Relaxed point defects in La2Cu2Ag (Cmmm)

Each is one defect in a periodic cell, named by the atoms that it adds and removes. Nearby atoms may have rearranged, and its site needn't be the most stable one. Unless it was free, the lattice is the bulk crystal's, which may come from another functional.

One Cu vacancy (Ag12Cu23La24), relaxed in LDA:
59
Lattice="-6.2038 6.8726 7.5092 6.2038 6.8726 7.5092 0 27.4904 15.0185" pbc="T T T"
Ag 0 6.877 5.644
Cu 0 9.653 5.659
La -2.084 8.624 7.523
La 2.084 8.624 7.523
La 0 12.024 7.528
Cu -4.171 9.626 9.387
Cu 4.171 9.626 9.387
Cu 0 9.667 9.387
Cu -2.107 10.995 9.387
Cu 2.107 10.995 9.387
Ag -2.102 13.744 9.387
Ag 2.102 13.744 9.387
La -4.207 11.998 11.233
La 0 12.024 11.245
La 4.207 11.998 11.233
La -4.141 15.486 11.275
La 0 15.458 11.253
La 4.141 15.486 11.275
Ag -2.096 13.74 13.11
Ag 2.096 13.74 13.11
Cu -2.059 16.509 13.148
Cu 2.059 16.509 13.148
Cu 0 17.836 13.127
Ag 0 20.622 13.129
Cu 0 23.399 13.114
Cu -4.113 17.864 13.187
Cu 4.113 17.864 13.187
La 0 15.435 15.011
La -1.997 18.871 15.05
La 1.997 18.871 15.05
La -2.063 22.359 15.008
La 2.063 22.359 15.008
La 0 25.758 14.986
Ag 0 20.741 16.896
Cu -4.134 23.388 16.896
Cu 4.134 23.388 16.896
Cu 0 23.461 16.896
Cu -2.081 24.741 16.896
Cu 2.081 24.741 16.896
Ag -2.057 27.48 16.896
Ag 2.057 27.48 16.896
La -4.138 25.769 18.78
La 0 25.758 18.805
La 4.138 25.769 18.78
La -4.12 29.241 18.76
La 0 29.181 18.78
La 4.12 29.241 18.76
Cu -2.059 30.254 20.643
Cu 2.059 30.254 20.643
Cu -4.113 31.609 20.605
Cu 4.113 31.609 20.605
Ag -2.096 27.485 20.681
Ag 2.096 27.485 20.681
Cu 0 31.581 20.665
La 0 29.203 22.539
La -2.066 32.642 22.521
La 2.066 32.642 22.521
Cu 0 31.599 24.405
Ag 0 34.375 24.405
